Relaxed point defects in InGa2As3 (Cc)

Each is one defect in a periodic cell, named by the atoms that it adds and removes. Nearby atoms may have rearranged, and its site needn't be the most stable one. Unless it was free, the lattice is the bulk crystal's, which may come from another functional.

Ba in place of one In atom (As24BaGa16In7, charge -1), relaxed in r2SCAN+rVV10:
48
Lattice="-5.8799 6.1463 6.6746 -5.8799 -6.1463 6.6746 8.2909 6.1463 6.6838" pbc="T T T"
In -1.272 -1.088 3.231
As -2.47 1.112 4.044
As 1.041 2.907 4.15
In -2.485 1.022 6.628
Ga 1.24 2.927 6.617
Ga 4.767 5.136 6.647
Ga -2.272 5.035 6.681
Ba -5.058 -4.793 6.759
As 7.075 5.16 7.326
As -3.631 -1.232 7.401
As 0.062 4.871 7.384
As -0.013 0.997 7.465
As -3.645 3.195 7.544
As 3.523 3.199 7.496
As -2.267 7.116 7.943
Ga -0.076 1.012 9.902
Ga 3.443 3.064 9.935
Ga -7.196 -3.003 9.983
In -3.571 -1.097 10.013
Ga -3.568 3.122 10.007
In -0.02 5.089 10.005
Ga 3.51 7.141 10.009
Ga -7.068 1.007 10.064
Ga -3.453 7.151 10.083
As 2.186 1.125 10.634
As -4.752 1.122 10.782
As -4.673 5.145 10.849
As -8.238 -0.99 10.913
As -1.1 -1.016 10.856
As -8.382 2.922 10.873
As -1.277 2.939 10.851
As 2.441 5.104 10.909
As -1.144 7.289 10.919
As 2.308 9.087 10.906
Ga -1.25 3.033 13.325
Ga -8.031 3.085 13.342
Ga -4.655 5.212 13.301
In -4.709 1.005 13.386
Ga 2.282 5.076 13.382
Ga 2.316 9.25 13.384
In -1.014 7.214 13.493
As -2.374 5.055 14.049
As -2.251 0.982 14.227
As 0.971 3.208 14.244
As -5.77 3.271 14.214
As 1.429 7.168 14.312
In -2.425 5.111 16.649
Ga -5.858 3.107 16.702

Ba in place of one In atom (As24BaGa16In7, charge +1), loosely relaxed in r2SCAN+rVV10:
48
Lattice="-5.8799 6.1463 6.6746 -5.8799 -6.1463 6.6746 8.2909 6.1463 6.6838" pbc="T T T"
In -1.337 -1.077 3.287
As -2.503 1.132 4.069
As 0.967 3.004 4.242
Ba -4.842 -5.007 6.41
In -2.465 1.057 6.639
Ga 1.258 2.944 6.677
Ga 4.788 5.15 6.687
Ga -2.128 5 6.807
As -3.587 -1.183 7.436
As 7.094 5.18 7.381
As 0.016 1.002 7.469
As 3.587 3.144 7.459
As 0.17 4.929 7.465
As -3.616 3.224 7.577
As -2.45 7.166 8.168
Ga -0.224 1.016 9.888
Ga 3.471 3.062 9.939
Ga -7.228 -3.003 9.996
In -3.577 -1.088 10.034
Ga -7.115 1.004 10.026
Ga -3.586 3.13 10.026
Ga 3.487 7.156 10.013
In 0.042 4.994 10.066
Ga -3.784 7.162 10.193
As 2.083 1.148 10.468
As -1.245 7.264 10.559
As -4.794 1.124 10.737
As -1.133 -1.015 10.898
As -1.321 2.939 10.908
As -4.75 5.081 10.922
As 2.485 5.101 10.926
As 2.304 9.1 10.924
As -8.25 -0.955 10.98
As -8.379 2.891 10.951
In -4.665 1.04 13.334
Ga -1.126 2.974 13.38
Ga 2.341 5.011 13.401
Ga -4.617 5.206 13.353
In -1.017 7.177 13.357
Ga 2.331 9.271 13.408
Ga -7.969 3.169 13.45
As -2.289 5.034 14.023
As -2.246 0.982 14.243
As 1.15 3.046 14.234
As 1.414 7.14 14.238
As -5.707 3.259 14.261
In -2.432 5.122 16.635
Ga -5.839 3.174 16.713

Ba in place of one In atom (As24BaGa16In7, atomic moments summing to 0.6 μB), loosely relaxed in r2SCAN+rVV10:
48
Lattice="-5.8799 6.1463 6.6746 -5.8799 -6.1463 6.6746 8.2909 6.1463 6.6838" pbc="T T T"
In -1.283 -1.065 3.244
As -2.488 1.117 4.059
As 1.018 2.935 4.181
Ba -5.001 -4.756 6.55
In -2.483 1.028 6.633
Ga 1.254 2.936 6.634
Ga -2.213 5.003 6.722
Ga 4.783 5.146 6.668
As 7.101 5.194 7.336
As -3.612 -1.224 7.417
As 0.105 4.892 7.423
As -0.004 1.002 7.458
As 3.561 3.174 7.483
As -3.634 3.2 7.556
As -2.397 7.129 7.975
Ga -0.164 1.007 9.887
Ga 3.461 3.068 9.932
Ga -7.209 -3.009 9.999
In -3.577 -1.098 10.024
Ga -3.576 3.119 10.014
In 0.007 5.035 10.036
Ga 3.498 7.143 10.016
Ga -7.082 1.007 10.05
Ga -3.564 7.151 10.121
As 2.131 1.124 10.502
As -4.767 1.118 10.765
As -1.177 7.268 10.793
As -8.236 -0.975 10.937
As -1.121 -1.022 10.875
As -8.367 2.92 10.89
As -1.302 2.934 10.883
As -4.691 5.119 10.875
As 2.457 5.098 10.922
As 2.302 9.085 10.913
Ga -4.642 5.213 13.32
In -4.688 1.009 13.363
Ga -1.233 3.013 13.356
Ga -7.978 3.135 13.371
Ga 2.296 5.061 13.398
In -1.011 7.196 13.417
Ga 2.325 9.267 13.391
As -2.344 5.059 14.047
As -2.255 0.973 14.24
As -5.731 3.261 14.24
As 1.009 3.164 14.253
As 1.416 7.168 14.286
Ga -5.854 3.131 16.709
In -2.418 5.1 16.653
